Relaxed point defects in InAgZnTe3 (C2221)

Each is one defect in a periodic cell, named by the atoms that it adds and removes. Nearby atoms may have rearranged, and its site needn't be the most stable one. Unless it was free, the lattice is the bulk crystal's, which may come from another functional.

One Te vacancy (Ag8In8Te23Zn8, charge +2), relaxed in r2SCAN:
47
Lattice="9.5361 -3.1878 -6.345 9.5361 -3.1878 6.345 -9.5361 -9.5634 0" pbc="T T T"
Te 6.221 -7.934 -4.698
Te 9.504 -4.93 -4.671
In 7.977 -9.581 -3.222
Zn 4.729 -6.315 -3.16
In 7.86 -3.168 -3.183
Ag 11.256 -6.481 -3.149
Ag 1.347 -9.169 -2.833
Zn 5.115 -13.149 -2.729
Te 0.015 -11.162 -1.596
Te 6.227 -11.116 -1.612
Te -3.271 -7.969 -1.596
Te 3.384 -7.974 -1.575
Te 9.515 -7.91 -1.579
Te 6.233 -4.795 -1.583
Te 0.021 -4.725 -1.598
Te 3.406 -1.544 -1.552
Te 12.805 -4.898 -1.514
Zn -4.348 -5.911 -0.404
In 1.167 -0.463 -0.408
In 1.636 -12.766 0.049
Ag 7.771 -12.792 -0.037
Ag -1.628 -9.568 -0.019
Zn 4.801 -9.551 0.038
In 11.177 -9.512 0.023
In 1.651 -6.383 -0.025
Ag 7.835 -6.38 0.009
Zn 14.334 -6.447 0.032
Ag -1.7 -3.219 -0.013
Zn 4.791 -3.239 0.019
Te 9.511 -11.245 1.479
Te -3.331 -11.105 1.546
Te 6.188 -14.326 1.592
Te 3.314 -11.115 1.563
Te 0.041 -8.053 1.559
Te 6.241 -7.957 1.594
Te 12.828 -7.927 1.63
Te 9.536 -4.876 1.589
Te 3.316 -4.766 1.551
Zn 4.755 -12.663 3.126
In 7.965 -9.557 3.124
Zn 4.769 -6.335 3.113
In 7.865 -3.21 3.089
Ag 1.705 -9.581 3.169
Ag 11.253 -6.298 3.251
Te -0.051 -11.089 4.695
Te 3.276 -7.9 4.687
Te 6.234 -4.804 4.735

One Te vacancy (Ag8In8Te23Zn8, charge -2), loosely relaxed in r2SCAN:
47
Lattice="9.5361 -3.1878 -6.345 9.5361 -3.1878 6.345 -9.5361 -9.5634 0" pbc="T T T"
Te 3.413 -11.107 -4.861
Te 6.269 -7.908 -4.767
Te 9.494 -4.888 -4.806
Zn 4.778 -6.226 -3.26
Zn 4.765 -12.715 -3.171
In 7.893 -3.196 -3.201
In 7.989 -9.43 -3.12
Ag 11.178 -6.419 -3.117
Ag 1.965 -9.817 -2.97
Te -0.196 -5.058 -1.933
Te -3.277 -7.928 -1.659
Te -0.032 -11.06 -1.603
Te 6.226 -11.092 -1.603
Te 3.315 -7.862 -1.64
Te 12.842 -4.752 -1.592
Te 3.223 -1.611 -1.585
Te 6.257 -4.77 -1.548
Te 9.665 -8.021 -1.421
Zn -4.67 -6.259 -0.176
Ag -1.596 -3.342 -0.218
In 1.512 -6.261 -0.124
In 1.636 -12.702 0.035
In -7.932 -9.525 0.044
Ag -1.712 -9.45 0.017
Zn 4.789 -9.416 -0.018
Ag 7.914 -6.407 0.018
Zn 14.339 -6.361 0.004
Zn 4.749 -3.159 0.008
Ag 7.794 -12.478 0.252
In 10.922 -10.033 0.651
Te 12.863 -7.886 1.525
Te 3.276 -4.77 1.544
Te 6.195 -14.282 1.63
Te -3.294 -11.11 1.596
Te 3.317 -11.074 1.582
Te 0.029 -7.967 1.603
Te 6.283 -7.998 1.602
Te 9.538 -4.766 1.648
In 7.977 -10.444 2.276
Zn 4.753 -6.438 3.123
Ag 11.147 -6.509 3.238
Zn 4.719 -12.699 3.281
Ag 1.744 -9.482 3.267
In 7.935 -3.088 3.267
Te 6.23 -4.775 4.722
Te 3.304 -7.836 4.828
Te -0.038 -10.913 4.917

One Te vacancy (Ag8In8Te23Zn8, charge +1, atomic moments summing to 0.6 μB), relaxed in r2SCAN:
47
Lattice="9.5361 -3.1878 -6.345 9.5361 -3.1878 6.345 -9.5361 -9.5634 0" pbc="T T T"
Te 6.239 -7.908 -4.726
Te 9.598 -4.878 -4.567
In 7.974 -9.557 -3.215
Zn 4.735 -6.321 -3.153
In 7.882 -3.216 -3.173
Ag 11.297 -6.504 -3.104
Ag 1.3 -9.193 -2.793
Zn 5.104 -13.134 -2.731
Te 6.214 -11.091 -1.621
Te -3.266 -7.967 -1.618
Te 3.363 -7.979 -1.578
Te 6.231 -4.817 -1.565
Te 0.035 -4.737 -1.616
Te -0.036 -11.161 -1.533
Te 9.538 -7.932 -1.548
Te 12.826 -4.896 -1.479
Te 3.451 -1.404 -1.452
Zn -4.33 -5.924 -0.412
Ag 7.777 -12.801 -0.091
Zn 4.746 -3.217 -0.078
Ag -1.656 -9.516 0.028
Zn 4.789 -9.54 0.037
In 1.658 -6.368 -0.008
Ag 7.861 -6.379 0.018
Ag -1.605 -3.133 0.032
In 1.642 -12.752 0.055
In 11.199 -9.526 0.057
Zn 14.368 -6.456 0.061
Te 9.516 -11.275 1.477
Te -3.401 -11.078 1.518
Te 3.34 -4.75 1.544
Te 6.248 -14.34 1.583
Te 3.349 -11.132 1.571
Te 0.056 -8.032 1.583
Te 6.239 -7.95 1.598
Te 9.526 -4.838 1.597
Te 12.822 -7.907 1.663
Zn 4.772 -12.75 3.116
In 7.971 -9.574 3.111
Zn 4.783 -6.314 3.135
In 7.869 -3.066 3.071
Ag 1.728 -9.602 3.174
Ag 11.309 -6.175 3.328
Te -0.018 -11.073 4.704
Te 3.29 -7.898 4.696
Te 6.264 -4.772 4.722
In 10.188 -4.209 5.433

One Te vacancy (Ag8In8Te23Zn8, charge -1, atomic moments summing to 0.6 μB), loosely relaxed in r2SCAN:
47
Lattice="9.5361 -3.1878 -6.345 9.5361 -3.1878 6.345 -9.5361 -9.5634 0" pbc="T T T"
Te 3.428 -11.137 -4.846
Te 6.253 -7.936 -4.783
Te 9.494 -4.9 -4.825
Ag 11.226 -6.377 -3.166
Zn 4.759 -6.293 -3.25
In 7.892 -3.208 -3.216
Zn 4.803 -12.731 -3.141
In 7.954 -9.478 -3.147
Ag 1.98 -9.894 -2.927
Te -0.169 -5.022 -1.888
Te -3.249 -7.932 -1.721
Te -0.051 -11.087 -1.593
Te 3.303 -7.905 -1.634
Te 6.229 -4.78 -1.583
Te 12.841 -4.755 -1.579
Te 3.246 -1.611 -1.592
Te 6.265 -11.107 -1.543
Te 9.584 -7.911 -1.502
Zn -4.664 -6.313 -0.151
Ag -1.631 -3.327 -0.194
In 1.526 -6.305 -0.102
In 1.619 -12.716 0.041
In -7.92 -9.542 0.037
Ag -1.73 -9.454 -0.006
Zn 4.782 -9.444 -0.001
Zn 14.322 -6.369 0.003
Zn 4.761 -3.162 -0.004
Ag 7.848 -6.369 0.064
In 10.882 -9.809 0.33
Ag 7.917 -12.354 0.366
Te 12.821 -7.932 1.543
Te 3.284 -4.779 1.535
Te 6.233 -14.269 1.593
Te -3.29 -11.115 1.595
Te 3.31 -11.094 1.583
Te 0.015 -7.996 1.601
Te 6.265 -8.008 1.627
Te 9.525 -4.775 1.664
In 8.154 -10.207 2.428
Zn 4.735 -6.415 3.145
Zn 4.74 -12.726 3.238
Ag 11.153 -6.481 3.243
Ag 1.692 -9.557 3.252
In 7.926 -3.087 3.279
Te 6.212 -4.786 4.733
Te 3.27 -7.908 4.819
Te -0.055 -10.928 4.959

One In vacancy (Ag8In7Te24Zn8, charge -3), relaxed in r2SCAN:
47
Lattice="9.5361 -3.1878 -6.345 9.5361 -3.1878 6.345 -9.5361 -9.5634 0" pbc="T T T"
Te 3.15 -11.297 -4.94
Te 9.713 -4.619 -4.921
Te 6.239 -7.945 -4.773
Zn 4.644 -12.621 -3.289
Ag 11.132 -6.261 -3.255
In 7.994 -3.331 -3.266
Ag 1.783 -9.684 -3.22
In 7.892 -9.558 -3.151
Zn 4.759 -6.376 -3.181
Te 6.212 -11.194 -1.595
Te -0.032 -11.116 -1.595
Te -3.361 -8 -1.607
Te 3.285 -7.987 -1.586
Te 9.571 -7.911 -1.6
Te 6.226 -4.81 -1.602
Te 12.858 -4.784 -1.593
Te 0.002 -4.684 -1.602
Te 3.184 -1.46 -1.429
Zn 4.724 -3.099 -0.162
Ag 7.931 -12.844 -0.115
In 1.616 -12.756 -0.001
Ag -1.73 -9.573 0.014
Zn 4.768 -9.593 0
In 11.17 -9.602 0.006
Ag 7.861 -6.383 0.016
Zn 14.369 -6.366 -0.022
In 1.617 -6.337 0.016
Zn -4.827 -6.478 0.149
Ag -1.587 -3.075 0.132
Te 6.26 -14.35 1.591
Te -3.37 -11.16 1.593
Te 3.311 -11.166 1.603
Te 9.525 -11.247 1.595
Te -0.002 -8.027 1.593
Te 6.213 -7.973 1.602
Te 12.844 -7.945 1.569
Te 9.518 -4.818 1.61
Te 3.32 -4.728 1.567
Zn 4.683 -12.94 3.234
In 7.906 -9.594 3.217
Zn 4.736 -6.343 3.183
Ag 11.337 -6.277 3.234
In 7.969 -3.013 3.227
Ag 1.592 -9.65 3.264
Te 6.263 -4.789 4.727
Te 3.326 -8.008 4.764
Te 0.137 -11.29 4.89

One In vacancy (Ag8In7Te24Zn8, charge -2, atomic moments summing to 0.7 μB), relaxed in r2SCAN:
47
Lattice="9.5361 -3.1878 -6.345 9.5361 -3.1878 6.345 -9.5361 -9.5634 0" pbc="T T T"
Te 3.159 -11.316 -4.951
Te 9.709 -4.594 -4.949
Te 6.242 -7.943 -4.77
Zn 4.652 -12.628 -3.28
Ag 11.136 -6.26 -3.273
In 7.989 -3.328 -3.253
Ag 1.774 -9.681 -3.236
Zn 4.768 -6.38 -3.166
In 7.894 -9.554 -3.147
Te 6.22 -11.203 -1.596
Te -0.02 -11.116 -1.606
Te -3.347 -7.998 -1.599
Te 3.293 -8.006 -1.595
Te 9.566 -7.887 -1.61
Te 6.223 -4.798 -1.591
Te 12.848 -4.783 -1.603
Te 0.002 -4.703 -1.587
Te 3.199 -1.454 -1.467
Ag 7.908 -12.831 -0.078
Zn 4.731 -3.091 -0.14
In 1.617 -12.754 0.001
Ag -1.716 -9.579 0.006
Zn 4.777 -9.591 0.001
In 11.173 -9.58 0.004
In 1.628 -6.366 0.021
Ag 7.857 -6.382 0.013
Zn 14.349 -6.368 -0.014
Zn -4.822 -6.471 0.15
Ag -1.583 -3.079 0.132
Te 6.253 -14.355 1.594
Te 3.314 -11.158 1.595
Te 9.533 -11.242 1.586
Te -3.356 -11.15 1.593
Te -0.006 -8.048 1.608
Te 6.214 -7.967 1.596
Te 12.847 -7.942 1.591
Te 9.519 -4.824 1.608
Te 3.321 -4.724 1.559
Zn 4.7 -12.893 3.217
In 7.904 -9.589 3.213
Zn 4.732 -6.349 3.184
Ag 11.307 -6.29 3.239
In 7.944 -3.061 3.22
Ag 1.602 -9.661 3.266
Te 6.251 -4.804 4.745
Te 3.322 -8.006 4.768
Te 0.106 -11.279 4.89

One interstitial Te atom (Ag8In8Te25Zn8, charge -2), loosely relaxed in r2SCAN:
49
Lattice="9.5361 -3.1878 -6.345 9.5361 -3.1878 6.345 -9.5361 -9.5634 0" pbc="T T T"
Te 3.308 -11.243 -4.928
Te 6.169 -7.971 -4.829
Te 9.467 -4.82 -4.806
Te 0.771 -8.165 -4.229
Zn 4.656 -12.999 -3.585
In 7.827 -9.668 -3.267
Zn 4.683 -6.408 -3.288
In 7.853 -3.183 -3.201
Ag 11.058 -6.309 -3.065
Ag 2.22 -10.04 -2.726
Te 6.515 -11.868 -2.285
Te 6.202 -4.904 -1.709
Te -0.058 -4.768 -1.655
Te 3.281 -1.615 -1.67
Te -0.028 -11.129 -1.576
Te 9.437 -7.969 -1.61
Te -3.316 -7.904 -1.608
Te 12.81 -4.748 -1.607
Te 3.571 -8.033 -1.435
Zn 4.686 -3.364 -0.193
In -7.986 -9.588 -0.123
In 1.647 -6.403 -0.143
Zn -4.805 -6.325 -0.103
Ag -1.722 -3.207 -0.067
In 1.666 -12.676 0.049
Ag -1.75 -9.549 -0.025
Ag 7.812 -6.366 0.028
In 11.038 -9.639 0.071
Zn 14.273 -6.221 0.093
Te 7.151 -10.409 0.414
Zn 4.965 -9.105 0.55
Ag 8.486 -12.893 0.709
Te -3.358 -11.389 1.296
Te 0.04 -8.006 1.441
Te 12.793 -7.923 1.535
Te 3.077 -4.612 1.502
Te 3.289 -11.035 1.636
Te 9.527 -4.78 1.579
Te 6.21 -14.232 1.653
Te 6.171 -7.315 2.051
In 7.916 -9.611 2.927
Zn 4.719 -12.636 3.214
Ag 1.591 -9.506 3.195
Ag 11.15 -6.399 3.157
In 7.835 -3.133 3.157
Zn 4.485 -5.931 3.335
Te 3.232 -7.864 4.732
Te -0.088 -11.038 4.792
Te 6.164 -4.599 4.901

One interstitial Te atom (Ag8In8Te25Zn8, charge -1, atomic moments summing to 0.6 μB), loosely relaxed in r2SCAN:
49
Lattice="9.5361 -3.1878 -6.345 9.5361 -3.1878 6.345 -9.5361 -9.5634 0" pbc="T T T"
Te 3.334 -11.214 -4.861
Te 6.181 -7.961 -4.8
Te 9.488 -4.854 -4.769
Zn 4.617 -12.959 -3.411
In 7.933 -9.593 -3.314
Zn 4.731 -6.364 -3.25
In 7.876 -3.192 -3.187
Ag 11.139 -6.341 -3.094
Ag 2.072 -9.892 -2.834
Te 6.716 -11.896 -2.336
Te 6.23 -4.873 -1.662
Te -0.104 -4.776 -1.69
Te -0.035 -11.109 -1.573
Te -3.319 -7.932 -1.618
Te 9.484 -7.942 -1.601
Te 12.801 -4.753 -1.56
Te 3.289 -1.635 -1.635
Te 3.48 -7.973 -1.493
Zn -4.766 -6.342 -0.075
In 1.643 -6.315 -0.147
Zn 4.736 -3.305 -0.145
In -7.93 -9.632 -0.039
In 11.113 -9.581 0.043
Ag -1.731 -9.537 -0.003
Ag 7.85 -6.363 0.027
Ag -1.698 -3.221 -0.046
In 1.62 -12.68 0.055
Zn 14.309 -6.248 0.07
Te 6.947 -10.412 0.165
Zn 4.741 -9.174 0.469
Ag 8.367 -12.918 0.611
Te -3.357 -11.312 1.393
Te 0.098 -7.991 1.421
Te 3.18 -4.646 1.529
Te 12.83 -7.905 1.56
Te 9.53 -4.799 1.604
Te 6.193 -14.259 1.674
Te 3.212 -11.054 1.681
Te 6.148 -7.446 1.929
Te 10.102 -11.277 1.99
In 7.833 -9.637 2.887
Zn 4.69 -12.66 3.222
Ag 1.561 -9.49 3.25
Ag 11.16 -6.41 3.189
In 7.87 -3.14 3.17
Zn 4.561 -6.025 3.357
Te -0.02 -11.111 4.836
Te 3.267 -7.9 4.757
Te 6.204 -4.637 4.882

One interstitial In atom (Ag8In9Te24Zn8, charge +3), relaxed in r2SCAN:
49
Lattice="9.5361 -3.1878 -6.345 9.5361 -3.1878 6.345 -9.5361 -9.5634 0" pbc="T T T"
Te 3.306 -11.155 -4.789
Te 6.162 -7.909 -4.819
Te 9.502 -4.848 -4.764
In 7.898 -9.577 -3.467
Zn 4.548 -12.997 -3.354
Ag 11.347 -6.186 -3.268
Zn 4.776 -6.335 -3.166
In 7.908 -3.198 -3.162
Ag 1.804 -9.756 -3.011
Te 6.166 -11.109 -1.695
Te 9.623 -7.982 -1.681
Te -0.062 -11.088 -1.566
Te -3.386 -8.067 -1.565
Te 3.275 -7.92 -1.625
Te 6.257 -4.843 -1.578
Te 0.076 -4.635 -1.568
Te 3.317 -1.605 -1.567
Te 12.855 -4.792 -1.494
In 1.538 -12.761 0.009
Ag 7.861 -12.632 0.013
In -7.944 -9.578 -0.009
Ag -1.729 -9.559 0.025
Zn 4.549 -9.585 -0.034
In 7.902 -9.571 -0.01
In 11.453 -9.532 0.02
Ag 7.834 -6.512 0.013
Zn -4.736 -6.4 -0.012
In 1.612 -6.363 0.02
Zn 14.433 -6.331 0.026
Ag -1.676 -3.216 0.003
Zn 4.819 -3.207 -0.042
Te 0.046 -8.113 1.539
Te 6.28 -14.277 1.601
Te -3.303 -11.19 1.567
Te 3.257 -11.191 1.579
Te 12.936 -7.854 1.625
Te 9.483 -4.883 1.577
Te 3.308 -4.745 1.566
Te 9.629 -11.118 1.673
Te 6.151 -8.069 1.671
Zn 4.711 -12.8 3.135
Ag 11.251 -6.296 3.149
Ag 1.688 -9.614 3.194
In 7.927 -3.179 3.179
Zn 4.622 -6.126 3.336
In 7.897 -9.551 3.494
Te 3.362 -8.024 4.695
Te -0.021 -11.067 4.779
Te 6.277 -4.765 4.798

Te in place of one Ag atom (Ag7In8Te25Zn8, charge +3), loosely relaxed in r2SCAN:
48
Lattice="9.5361 -3.1878 -6.345 9.5361 -3.1878 6.345 -9.5361 -9.5634 0" pbc="T T T"
Te 3.28 -11.125 -4.767
Te 6.207 -7.917 -4.777
Te 9.536 -4.843 -4.746
Ag 1.723 -9.474 -3.197
Zn 4.712 -6.354 -3.209
Ag 11.227 -6.361 -3.162
In 7.794 -3.273 -3.238
Zn 4.677 -12.636 -3.118
In 7.794 -9.474 -3.092
Te 0.123 -11.219 -1.73
Te -3.417 -7.884 -1.703
Te 6.219 -11.185 -1.566
Te 3.347 -7.994 -1.583
Te 9.558 -7.916 -1.609
Te 6.207 -4.851 -1.583
Te 12.864 -4.795 -1.607
Te -0.003 -4.677 -1.559
Te 3.286 -1.613 -1.567
In 1.7 -6.319 -0.09
Zn 4.717 -3.27 -0.095
Ag 7.837 -12.753 0.017
In -7.935 -9.563 0.012
Te -1.659 -9.569 -0.007
Zn 4.814 -9.563 0.001
In 11.165 -9.56 0.012
Ag 7.837 -6.431 -0.012
Zn 14.325 -6.386 -0.015
Ag -1.704 -3.152 0.014
In 1.705 -12.832 0.102
Zn -4.827 -6.296 0.073
Te 6.212 -14.335 1.56
Te 9.528 -11.234 1.564
Te 3.357 -11.144 1.593
Te 6.216 -7.971 1.602
Te 12.843 -7.934 1.56
Te 9.523 -4.901 1.557
Te 3.304 -4.759 1.602
Te -3.395 -11.24 1.706
Te 0.098 -7.95 1.732
Zn 4.69 -12.873 3.126
In 8.015 -9.491 3.115
Ag 1.749 -9.656 3.233
Zn 4.76 -6.376 3.162
Ag 11.237 -6.385 3.172
In 8.025 -3.269 3.25
Te 3.304 -7.969 4.745
Te 6.212 -4.791 4.734
Te -0.005 -11.074 4.782

Te in place of one Ag atom (Ag7In8Te25Zn8, charge +1), loosely relaxed in r2SCAN:
48
Lattice="9.5361 -3.1878 -6.345 9.5361 -3.1878 6.345 -9.5361 -9.5634 0" pbc="T T T"
Te 3.321 -11.116 -4.755
Te 9.55 -4.895 -4.808
Te 6.27 -7.936 -4.683
In 7.863 -3.282 -3.254
Ag 1.793 -9.396 -3.213
Zn 4.747 -6.362 -3.171
Ag 11.251 -6.344 -3.153
Zn 4.726 -12.605 -3.073
In 8.019 -9.535 -3.131
Te 0.198 -11.254 -1.826
Te -3.476 -7.841 -1.734
Te 6.28 -11.125 -1.561
Te 6.23 -4.823 -1.579
Te 12.874 -4.765 -1.572
Te 0.063 -4.713 -1.556
Te 3.311 -1.588 -1.572
Te 3.34 -7.93 -1.523
Te 9.574 -7.836 -1.538
Te -2.202 -10.17 -0.542
Zn 4.702 -3.28 -0.06
Ag 7.854 -12.773 0.005
In -7.909 -9.558 0.022
Zn 4.811 -9.554 -0.004
In 11.187 -9.517 0.022
Ag 7.817 -6.394 0.044
Zn 14.337 -6.383 -0.009
Ag -1.697 -3.239 -0.009
In 1.667 -12.791 0.079
In 1.605 -6.409 0.096
Zn -4.759 -6.263 0.121
Te 6.218 -14.333 1.574
Te 9.537 -11.207 1.561
Te 3.288 -11.094 1.573
Te -0.054 -8.044 1.584
Te 6.222 -7.967 1.631
Te 12.869 -7.925 1.597
Te 3.296 -4.783 1.613
Te 9.514 -4.844 1.596
Te -3.512 -11.321 1.787
Zn 4.67 -12.79 3.088
In 8.018 -9.496 3.165
Ag 1.708 -9.444 3.17
Zn 4.766 -6.359 3.182
Ag 11.239 -6.352 3.182
In 8.005 -3.207 3.286
Te 0.072 -11.039 4.769
Te 3.34 -7.945 4.802
Te 6.242 -4.807 4.773

Te in place of one Ag atom (Ag7In8Te25Zn8, charge +2, atomic moments summing to 0.6 μB), loosely relaxed in r2SCAN:
48
Lattice="9.5361 -3.1878 -6.345 9.5361 -3.1878 6.345 -9.5361 -9.5634 0" pbc="T T T"
Te 3.307 -11.115 -4.768
Te 9.545 -4.869 -4.779
Te 6.233 -7.917 -4.727
In 7.893 -9.539 -3.151
Ag 1.781 -9.406 -3.227
Zn 4.747 -6.338 -3.17
Ag 11.24 -6.344 -3.154
In 7.877 -3.255 -3.227
Zn 4.679 -12.607 -3.072
Te 0.214 -11.219 -1.761
Te -3.461 -7.798 -1.728
Te 6.251 -11.159 -1.557
Te 3.36 -7.957 -1.554
Te 9.553 -7.896 -1.608
Te 6.237 -4.809 -1.572
Te 12.869 -4.787 -1.577
Te 0.045 -4.684 -1.565
Te 3.331 -1.589 -1.56
Te -2.041 -9.947 -0.34
Ag 7.849 -12.773 0.015
In -7.91 -9.563 0.019
Zn 4.824 -9.551 0.001
In 11.166 -9.524 0.013
In 1.63 -6.391 -0.007
Ag 7.835 -6.431 -0.01
Zn 14.342 -6.382 -0.001
Zn 4.711 -3.283 -0.041
Ag -1.689 -3.208 0.004
In 1.688 -12.826 0.107
Zn -4.813 -6.245 0.095
Te 6.227 -14.331 1.589
Te 9.529 -11.211 1.559
Te 3.326 -11.117 1.572
Te 0.003 -8.057 1.618
Te 6.219 -7.954 1.613
Te 12.86 -7.93 1.583
Te 9.513 -4.888 1.579
Te 3.273 -4.787 1.605
Te -3.481 -11.302 1.804
Zn 4.694 -12.8 3.11
In 8.024 -9.467 3.128
Ag 1.724 -9.576 3.197
Zn 4.755 -6.36 3.17
Ag 11.265 -6.345 3.184
In 8.01 -3.265 3.283
Te 0.028 -11.069 4.777
Te 3.296 -7.946 4.759
Te 6.222 -4.817 4.769

Te in place of one In atom (Ag8In7Te25Zn8, charge +1), loosely relaxed in r2SCAN:
48
Lattice="9.5361 -3.1878 -6.345 9.5361 -3.1878 6.345 -9.5361 -9.5634 0" pbc="T T T"
Te 6.223 -7.96 -4.753
Te 3.4 -11.081 -4.703
Te 9.474 -4.941 -4.629
In 7.914 -9.565 -3.163
Ag 1.687 -9.547 -3.17
Zn 4.744 -6.373 -3.183
Zn 4.778 -12.813 -3.144
Ag 11.275 -6.426 -3.128
In 7.872 -3.156 -3.121
Te 3.442 -1.698 -1.68
Te 6.197 -11.168 -1.606
Te 0.015 -11.087 -1.589
Te -3.304 -8 -1.607
Te 3.317 -7.981 -1.592
Te 9.533 -7.906 -1.583
Te 6.237 -4.838 -1.586
Te 12.848 -4.802 -1.564
Te 0.011 -4.716 -1.584
Zn -4.701 -6.339 -0.064
In 1.621 -12.754 0.011
Ag 7.821 -12.69 0.031
Te -7.915 -9.576 -0.02
Ag -1.685 -9.565 -0.004
Zn 4.787 -9.553 -0.009
In 11.168 -9.554 0.002
In 1.62 -6.39 -0.001
Ag 7.852 -6.398 0.032
Zn 14.327 -6.394 -0.011
Zn 4.826 -3.259 0.028
Ag -1.692 -3.205 0.002
Te 6.226 -14.342 1.566
Te 9.54 -11.203 1.587
Te -3.315 -11.149 1.566
Te 3.305 -11.124 1.561
Te -0.015 -8.034 1.58
Te 6.218 -7.967 1.592
Te 12.855 -7.95 1.577
Te 3.313 -4.79 1.575
Te 9.538 -4.848 1.589
Zn 4.788 -12.703 3.098
In 7.882 -3.213 3.146
In 7.914 -9.551 3.179
Ag 1.711 -9.529 3.153
Zn 4.755 -6.381 3.161
Ag 11.229 -6.391 3.171
Te -0.104 -10.959 4.652
Te 3.314 -7.969 4.757
Te 6.224 -4.811 4.751

Ag in place of one Te atom (Ag9In8Te23Zn8, charge +1), relaxed in r2SCAN:
48
Lattice="9.5361 -3.1878 -6.345 9.5361 -3.1878 6.345 -9.5361 -9.5634 0" pbc="T T T"
Te 3.362 -11.119 -4.83
Te 9.529 -4.916 -4.761
Te 6.243 -7.947 -4.74
Zn 4.764 -12.725 -3.155
In 7.949 -9.536 -3.16
Zn 4.751 -6.333 -3.199
In 7.899 -3.233 -3.196
Ag 1.835 -9.715 -3.072
Ag 11.247 -6.416 -3.133
Te -3.281 -7.964 -1.661
Te -0.017 -4.742 -1.675
Te 6.24 -11.123 -1.572
Te -0.058 -11.046 -1.645
Te 3.296 -7.929 -1.613
Te 6.229 -4.807 -1.583
Te 12.83 -4.757 -1.594
Te 3.315 -1.607 -1.585
Te 9.559 -7.933 -1.513
Ag 7.695 -12.94 -0.127
In 1.611 -12.698 -0.017
In -7.897 -9.616 0.047
Ag -1.723 -9.52 0.002
Zn 4.772 -9.515 -0.007
Ag 7.851 -6.373 0.041
Zn 14.283 -6.377 -0.037
Zn -4.688 -6.318 -0.048
In 1.597 -6.337 -0.009
Ag -1.701 -3.226 -0.047
Zn 4.803 -3.18 -0.002
In 11.077 -9.661 0.126
Te 6.173 -14.35 1.631
Ag 9.549 -11.468 1.572
Te -3.316 -11.109 1.599
Te 3.308 -11.107 1.56
Te -0.003 -8.017 1.576
Te 6.233 -7.972 1.603
Te 12.819 -7.959 1.569
Te 3.321 -4.77 1.565
Te 9.517 -4.768 1.588
In 8.016 -9.659 3.023
Ag 11.217 -6.339 3.147
Zn 4.718 -12.714 3.184
Ag 1.726 -9.508 3.156
Zn 4.752 -6.353 3.178
In 7.913 -3.118 3.213
Te 6.226 -4.773 4.748
Te 0.086 -11.048 4.805
Te 3.306 -7.958 4.792

Ag in place of one Te atom (Ag9In8Te23Zn8, charge +3), loosely relaxed in r2SCAN:
48
Lattice="9.5361 -3.1878 -6.345 9.5361 -3.1878 6.345 -9.5361 -9.5634 0" pbc="T T T"
Te 6.217 -7.887 -4.639
Te 9.505 -4.882 -4.547
In 7.958 -9.54 -3.173
Ag 11.252 -6.484 -3.075
Zn 4.694 -6.312 -3.106
In 7.833 -3.119 -3.118
Ag 1.311 -9.168 -2.772
Zn 5.076 -13.087 -2.62
Te -3.239 -7.776 -1.661
Te 3.092 -1.709 -1.712
Te 6.194 -11.049 -1.566
Te 6.165 -4.735 -1.559
Te -0.075 -11.091 -1.5
Te 3.348 -7.953 -1.532
Te 9.479 -7.872 -1.529
Te 12.763 -4.857 -1.465
Te -0.052 -4.69 -1.464
Ag -4.183 -10.19 -0.726
Zn -4.36 -5.805 -0.349
In 1.094 -0.399 -0.291
Ag 7.722 -12.707 0.014
In 11.174 -9.506 -0.019
In 1.643 -6.366 0.031
Ag 7.778 -6.31 -0.006
Zn 4.688 -3.233 0.033
In 1.609 -12.702 0.067
Zn 4.788 -9.496 0.086
Ag -1.674 -9.427 0.106
Zn 14.314 -6.384 0.064
Ag -1.735 -3.089 0.104
Te 9.556 -11.24 1.489
Te 6.176 -14.294 1.624
Te 3.285 -11.07 1.586
Te 12.861 -7.98 1.586
Te 6.24 -7.895 1.612
Te 9.516 -4.853 1.563
Te 3.293 -4.745 1.612
Te -3.334 -11.146 1.732
Te 0.049 -8.01 1.653
In 8.094 -9.433 3.033
Ag 11.023 -6.614 3.03
Zn 4.715 -12.633 3.084
Ag 1.682 -9.6 3.232
Zn 4.78 -6.301 3.157
In 7.95 -3.266 3.196
Te 3.272 -7.883 4.677
Te -0.088 -11.029 4.777
Te 6.213 -4.764 4.787

Ag in place of one Te atom (Ag9In8Te23Zn8, charge -1), relaxed in r2SCAN:
48
Lattice="9.5361 -3.1878 -6.345 9.5361 -3.1878 6.345 -9.5361 -9.5634 0" pbc="T T T"
Te 3.329 -11.094 -4.805
Te 9.502 -4.87 -4.773
Te 6.244 -7.908 -4.734
Zn 4.747 -12.695 -3.162
Zn 4.763 -6.239 -3.235
In 7.896 -3.184 -3.183
In 7.988 -9.444 -3.123
Ag 11.209 -6.389 -3.131
Ag 1.881 -9.707 -2.984
Te -0.172 -4.915 -1.775
Te 6.216 -11.075 -1.608
Te -0.056 -11.028 -1.599
Te 3.317 -7.855 -1.609
Te 6.26 -4.782 -1.559
Te 12.839 -4.746 -1.587
Te 3.212 -1.636 -1.594
Te -3.438 -8.007 -1.503
Te 9.692 -8.007 -1.471
Ag 7.637 -12.838 -0.073
Zn -4.732 -6.261 -0.054
In 1.546 -6.272 -0.063
Ag -1.661 -3.254 -0.103
In 1.618 -12.692 0.004
In -7.926 -9.559 0.044
Zn 4.794 -9.434 -0.005
Ag 7.944 -6.41 -0.032
Zn 14.305 -6.371 0
Zn 4.771 -3.153 -0.022
Ag -1.713 -9.485 0.052
In 11.204 -9.979 0.22
Te 12.827 -7.93 1.515
Te 3.303 -4.729 1.544
Ag 9.603 -11.621 1.555
Te -3.326 -11.112 1.613
Te 3.317 -11.086 1.554
Te 0.013 -7.971 1.596
Te 6.321 -7.983 1.57
Te 9.526 -4.764 1.609
Te 6.149 -14.312 1.658
In 7.869 -10.111 2.888
Zn 4.859 -6.344 3.041
Zn 4.658 -12.708 3.248
Ag 1.757 -9.46 3.191
Ag 11.134 -6.477 3.188
In 7.933 -3.094 3.232
Te 3.477 -7.89 4.651
Te 6.243 -4.752 4.73
Te 0.05 -10.964 4.826
